Relaxed structures: P-3m1 ZrSe2(0001) on P-6c2 BaTiSi3O9(0001)

6 cells of ZrSe2(0001) on 2 of BaTiSi3O9(0001), with [1-100] along [11-20]; the film is strained by +0.9% and +0.9% in the plane and +0.0% along its normal. The learned potential PET-MAD placed the film on the substrate, for up to three pairs of terminations. DFT then relaxed up to 6 Å on each side of the interface, with the rest of the substrate held and the rest of the film rigid, and the same atoms of each slab alone.

The interface (8 Ba, 72 O, 48 Se, 24 Si, 8 Ti and 24 Zr atoms), relaxed in r2SCAN+rVV10:
184
Lattice="6.6303 0 0 0 11.4841 0 0 0 56" pbc="T T F"
O 3.287 9.592 6.696
O 6.511 2.586 6.793
O 5.566 5.208 6.98
Ti 6.35 3.944 7.899
Ba 0.018 0.508 7.959
Ba 3.499 5.801 7.985
Ti 3.304 9.646 8.339
O 0.952 5.213 8.952
O 1.562 9.628 9.046
O 4.174 11.181 9.012
O 4.8 3.751 9.05
O 4.162 8.155 9.092
O 0.729 2.524 9.253
Si 0.567 5.941 10.328
O 5.629 6.492 10.361
O 1.503 7.313 10.404
Si 1.152 8.904 10.446
Si 3.819 0.321 10.48
O 2.272 0.823 10.486
Si 4.476 3.18 10.51
Si 4.982 7.986 10.489
O 4.835 1.585 10.626
Si 1.607 2.352 10.554
O 6.168 9.096 10.559
O 2.867 3.378 10.696
O 5.099 3.976 11.747
O 0.883 5.139 11.695
O 1.754 9.635 11.739
O 4.175 10.841 11.71
O 4.054 8.08 11.788
O 0.744 2.346 11.91
Ba 0 0 12.887
Ti 0 3.828 12.887
Ba 3.315 5.742 12.887
Ti 3.315 9.57 12.887
O 5.883 2.409 13.991
O 1.603 3.89 13.991
O 5.775 5.185 13.991
O 2.568 8.151 13.991
O 4.918 9.633 13.991
O 2.46 10.927 13.991
Si 2.817 0.252 15.333
O 4.362 0.796 15.333
O 1.823 1.566 15.333
Si 5.003 2.313 15.333
Si 2.125 3.176 15.333
O 3.76 3.38 15.333
Si 6.132 5.994 15.333
O 1.047 6.538 15.333
O 5.138 7.308 15.333
Si 1.688 8.056 15.333
Si 5.44 8.918 15.333
O 0.445 9.122 15.333
O 5.883 2.409 16.675
O 1.603 3.89 16.675
O 5.775 5.185 16.675
O 2.568 8.151 16.675
O 4.918 9.633 16.675
O 2.46 10.927 16.675
Ba 0 0 17.779
Ti 0 3.828 17.779
Ba 3.315 5.742 17.779
Ti 3.315 9.57 17.779
O 0.747 2.409 18.883
O 5.028 3.89 18.883
O 0.855 5.185 18.883
O 4.062 8.151 18.883
O 1.713 9.633 18.883
O 4.171 10.927 18.883
Si 3.813 0.252 20.225
O 2.268 0.796 20.225
O 4.807 1.566 20.225
Si 1.627 2.313 20.225
Si 4.505 3.176 20.225
O 2.871 3.38 20.225
Si 0.498 5.994 20.225
O 5.583 6.538 20.225
O 1.492 7.308 20.225
Si 4.942 8.056 20.225
Si 1.19 8.918 20.225
O 6.186 9.122 20.225
O 1.675 9.698 21.508
O 4.273 10.869 21.476
O 0.727 2.443 21.566
O 5.051 3.848 21.631
O 0.816 5.21 21.624
O 4.06 8.112 21.564
Ti 3.283 9.607 22.512
Ba 6.547 0.015 22.701
Ti 0.09 3.823 22.738
Ba 3.408 5.806 22.996
O 2.431 11.146 23.34
O 2.41 8.262 23.608
O 1.769 3.658 23.685
O 4.577 9.702 23.86
O 5.983 2.423 24.007
O 6.228 5.26 24.228
O 0.191 9.492 24.702
Si 1.621 8.753 24.91
Si 2.803 11.458 24.868
O 4.343 0.57 24.991
Si 2.102 2.892 25.074
O 5.201 7.436 25.125
Si 5.295 9.086 25.145
O 1.828 1.274 25.155
Si 4.982 2.065 25.212
O 3.737 3.106 25.195
Si 6.436 6.377 25.358
O 1.194 7.246 25.466
O 2.446 10.01 25.606
O 1.312 3.595 26.282
O 4.86 9.628 26.583
Se 6.017 1.69 27.319
Se 6.469 5.938 27.713
Se 3.038 0.302 27.911
Se 3.57 4.121 27.908
Se 3.255 7.481 27.897
Se 0.564 9.608 27.993
Zr 1.046 3.649 28.265
Zr 4.611 9.674 28.586
Zr 4.295 2.107 29.445
Zr 4.362 5.878 29.708
Zr 1.265 7.706 29.664
Zr 1.282 11.328 29.782
Se 5.457 0.031 30.647
Se 1.979 2.245 30.635
Se 5.846 3.882 30.606
Se 5.545 7.943 30.788
Se 2.199 5.729 31.031
Se 2.547 9.556 31.035
Se 3.383 0.046 33.982
Se 0.068 1.96 33.982
Se 3.383 3.874 33.982
Se 0.068 5.788 33.982
Se 3.383 7.702 33.982
Se 0.068 9.616 33.982
Zr 1.176 0.048 35.538
Zr 4.491 1.962 35.538
Zr 1.176 3.876 35.538
Zr 4.491 5.79 35.538
Zr 1.176 7.704 35.538
Zr 4.491 9.618 35.538
Se 5.594 0.048 37.092
Se 2.279 1.962 37.092
Se 5.594 3.876 37.092
Se 2.279 5.79 37.092
Se 5.594 7.704 37.092
Se 2.279 9.618 37.092
Se 3.383 0.046 40.172
Se 0.068 1.96 40.172
Se 3.383 3.874 40.172
Se 0.068 5.788 40.172
Se 3.383 7.702 40.172
Se 0.068 9.616 40.172
Zr 1.176 0.048 41.728
Zr 4.491 1.962 41.728
Zr 1.176 3.876 41.728
Zr 4.491 5.79 41.728
Zr 1.176 7.704 41.728
Zr 4.491 9.618 41.728
Se 5.594 0.048 43.282
Se 2.279 1.962 43.282
Se 5.594 3.876 43.282
Se 2.279 5.79 43.282
Se 5.594 7.704 43.282
Se 2.279 9.618 43.282
Se 3.38 0.049 46.294
Se 0.065 1.963 46.294
Se 3.38 3.877 46.294
Se 0.065 5.791 46.294
Se 3.38 7.705 46.294
Se 0.065 9.619 46.294
Zr 1.171 0.042 47.837
Zr 4.486 1.956 47.837
Zr 1.171 3.87 47.837
Zr 4.486 5.784 47.837
Zr 1.171 7.698 47.837
Zr 4.486 9.612 47.837
Se 5.593 0.05 49.382
Se 2.277 1.964 49.382
Se 5.593 3.878 49.382
Se 2.277 5.793 49.382
Se 5.593 7.707 49.382
Se 2.277 9.62 49.382

The strained slab of P-3m1 ZrSe2(0001) alone (48 Se and 24 Zr atoms), relaxed in r2SCAN+rVV10:
72
Lattice="6.6303 0 0 0 11.4841 0 0 0 34.56" pbc="T T F"
Se 3.353 0.051 6.528
Se 0.038 1.965 6.528
Se 3.353 3.879 6.528
Se 0.038 5.793 6.528
Se 3.353 7.707 6.528
Se 0.038 9.621 6.528
Zr 1.144 0.049 8.075
Zr 4.459 1.963 8.075
Zr 1.144 3.877 8.075
Zr 4.459 5.791 8.075
Zr 1.144 7.705 8.075
Zr 4.459 9.619 8.075
Se 5.566 0.054 9.618
Se 2.251 1.968 9.618
Se 5.566 3.882 9.618
Se 2.251 5.796 9.618
Se 5.566 7.71 9.618
Se 2.251 9.624 9.618
Se 3.358 0.041 12.631
Se 0.042 1.955 12.631
Se 3.358 3.869 12.631
Se 0.042 5.783 12.631
Se 3.358 7.697 12.631
Se 0.042 9.611 12.631
Zr 1.151 0.043 14.187
Zr 4.466 1.957 14.187
Zr 1.151 3.871 14.187
Zr 4.466 5.785 14.187
Zr 1.151 7.699 14.187
Zr 4.466 9.613 14.187
Se 5.568 0.043 15.741
Se 2.253 1.957 15.741
Se 5.568 3.871 15.741
Se 2.253 5.785 15.741
Se 5.568 7.699 15.741
Se 2.253 9.613 15.741
Se 3.358 0.041 18.822
Se 0.042 1.955 18.822
Se 3.358 3.869 18.822
Se 0.042 5.783 18.822
Se 3.358 7.697 18.822
Se 0.042 9.611 18.822
Zr 1.151 0.043 20.377
Zr 4.466 1.957 20.377
Zr 1.151 3.871 20.377
Zr 4.466 5.785 20.377
Zr 1.151 7.699 20.377
Zr 4.466 9.613 20.377
Se 5.568 0.043 21.931
Se 2.253 1.957 21.931
Se 5.568 3.871 21.931
Se 2.253 5.785 21.931
Se 5.568 7.699 21.931
Se 2.253 9.613 21.931
Se 3.354 0.044 24.943
Se 0.039 1.958 24.943
Se 3.354 3.872 24.943
Se 0.039 5.786 24.943
Se 3.354 7.7 24.943
Se 0.039 9.614 24.943
Zr 1.145 0.037 26.486
Zr 4.46 1.951 26.486
Zr 1.145 3.865 26.486
Zr 4.46 5.779 26.486
Zr 1.145 7.693 26.486
Zr 4.46 9.607 26.486
Se 5.567 0.045 28.032
Se 2.252 1.959 28.032
Se 5.567 3.873 28.032
Se 2.252 5.787 28.032
Se 5.567 7.701 28.032
Se 2.252 9.615 28.032

The interface (8 Ba, 72 O, 48 Se, 24 Si, 8 Ti and 24 Zr atoms), relaxed in r2SCAN+rVV10:
184
Lattice="6.6303 0 0 0 11.4841 0 0 0 56" pbc="T T F"
O 3.554 8.343 6.549
O 0.814 4.383 6.617
O 2.045 10.373 6.585
O 0.05 8.93 6.805
O 4.035 0.844 6.97
O 1.56 1.617 7.04
O 5.469 6.7 6.956
O 3.432 3.437 7.088
Si 5.13 8.36 7.139
Si 1.844 8.667 7.08
O 1.502 6.851 7.205
Si 2.491 0.216 7.35
Si 0.216 5.853 7.333
Si 1.742 3.242 7.362
Si 4.442 2.274 7.539
O 5.651 2.464 8.48
O 4.833 9.119 8.612
O 6.265 5.265 8.742
O 2.113 8.742 8.701
O 1.713 3.599 8.915
O 2.567 11.393 8.922
Ba 3.454 5.965 9.351
Ba 0.005 11.218 9.737
Ti 3.322 9.61 9.802
Ti 0.069 3.872 9.952
O 5.024 3.901 10.888
O 4.02 8.14 10.924
O 4.236 10.914 10.929
O 0.674 2.356 10.956
O 0.936 5.13 10.984
O 1.758 9.71 11.001
Si 3.813 0.252 12.261
O 2.268 0.796 12.261
O 4.807 1.566 12.261
Si 1.627 2.313 12.261
Si 4.505 3.176 12.261
O 2.871 3.38 12.261
Si 0.498 5.994 12.261
O 5.583 6.538 12.261
O 1.492 7.308 12.261
Si 4.942 8.056 12.261
Si 1.19 8.918 12.261
O 6.186 9.122 12.261
O 0.747 2.409 13.603
O 5.028 3.89 13.603
O 0.855 5.185 13.603
O 4.062 8.151 13.603
O 1.713 9.633 13.603
O 4.171 10.927 13.603
Ba 0 0 14.707
Ti 0 3.828 14.707
Ba 3.315 5.742 14.707
Ti 3.315 9.57 14.707
O 5.883 2.409 15.811
O 1.603 3.89 15.811
O 5.775 5.185 15.811
O 2.568 8.151 15.811
O 4.918 9.633 15.811
O 2.46 10.927 15.811
Si 2.817 0.252 17.154
O 4.362 0.796 17.154
O 1.823 1.566 17.154
Si 5.003 2.313 17.154
Si 2.125 3.176 17.154
O 3.76 3.38 17.154
Si 6.132 5.994 17.154
O 1.047 6.538 17.154
O 5.138 7.308 17.154
Si 1.688 8.056 17.154
Si 5.44 8.918 17.154
O 0.445 9.122 17.154
O 5.883 2.409 18.495
O 1.603 3.89 18.495
O 5.775 5.185 18.495
O 2.568 8.151 18.495
O 4.918 9.633 18.495
O 2.46 10.927 18.495
Ba 0 0 19.6
Ti 0 3.828 19.6
Ba 3.315 5.742 19.6
Ti 3.315 9.57 19.6
O 0.751 2.318 20.57
O 4.072 8.086 20.638
O 1.74 9.665 20.729
O 5.115 3.941 20.763
O 0.926 5.115 20.757
O 4.155 10.878 20.815
O 2.852 3.367 21.771
Si 1.589 2.356 21.942
Si 4.996 7.947 21.933
O 6.157 9.089 21.931
O 4.812 1.607 22.029
Si 4.451 3.214 22.026
O 5.677 6.476 22.003
O 1.528 7.332 21.986
Si 1.146 8.914 22.013
Si 3.81 0.319 22.084
O 2.259 0.832 22.112
Si 0.612 5.96 22.093
O 0.682 2.593 23.216
O 4.123 8.055 23.297
O 1.577 9.595 23.428
O 4.732 3.888 23.456
O 0.993 5.272 23.489
O 4.173 11.114 23.534
Ti 3.321 9.517 24.112
Ti 6.328 4.086 24.519
Ba 6.611 0.601 24.574
Ba 3.386 5.935 24.81
O 5.644 5.391 25.458
O 6.433 2.745 25.659
O 3.324 9.126 25.72
Se 4.712 3.367 27.946
Se 1.403 5.298 27.91
Se 4.712 11.046 27.946
Se 1.401 1.447 27.953
Se 4.695 7.236 27.96
Se 1.375 9.132 27.973
Zr 5.806 1.474 29.521
Zr 2.51 3.376 29.478
Zr 5.785 5.28 29.451
Zr 2.486 7.212 29.51
Zr 5.806 9.118 29.52
Zr 2.491 11.027 29.52
Se 0.298 3.402 31.029
Se 3.602 5.295 31.039
Se 0.273 7.186 31.039
Se 3.599 1.468 31.057
Se 3.597 9.124 31.067
Se 0.28 11.045 31.065
Se 1.389 1.469 34.097
Se 4.704 3.383 34.097
Se 1.389 5.297 34.097
Se 4.704 7.211 34.097
Se 1.389 9.125 34.097
Se 4.704 11.039 34.097
Zr 5.812 1.471 35.653
Zr 2.497 3.385 35.653
Zr 5.812 5.299 35.653
Zr 2.497 7.213 35.653
Zr 5.812 9.127 35.653
Zr 2.497 11.041 35.653
Se 3.599 1.471 37.207
Se 0.284 3.385 37.207
Se 3.599 5.299 37.207
Se 0.284 7.213 37.207
Se 3.599 9.127 37.207
Se 0.284 11.041 37.207
Se 1.389 1.469 40.288
Se 4.704 3.383 40.288
Se 1.389 5.297 40.288
Se 4.704 7.211 40.288
Se 1.389 9.125 40.288
Se 4.704 11.039 40.288
Zr 5.812 1.471 41.843
Zr 2.497 3.385 41.843
Zr 5.812 5.299 41.843
Zr 2.497 7.213 41.843
Zr 5.812 9.127 41.843
Zr 2.497 11.041 41.843
Se 3.599 1.471 43.398
Se 0.284 3.385 43.398
Se 3.599 5.299 43.398
Se 0.284 7.213 43.398
Se 3.599 9.127 43.398
Se 0.284 11.041 43.398
Se 1.386 1.472 46.409
Se 4.701 3.386 46.409
Se 1.386 5.3 46.409
Se 4.701 7.214 46.409
Se 1.386 9.128 46.409
Se 4.701 11.042 46.409
Zr 5.807 1.465 47.952
Zr 2.492 3.379 47.952
Zr 5.807 5.293 47.952
Zr 2.492 7.207 47.952
Zr 5.807 9.121 47.952
Zr 2.492 11.035 47.952
Se 3.598 1.473 49.498
Se 0.283 3.387 49.498
Se 3.598 5.301 49.498
Se 0.283 7.215 49.498
Se 3.598 9.129 49.498
Se 0.283 11.043 49.498
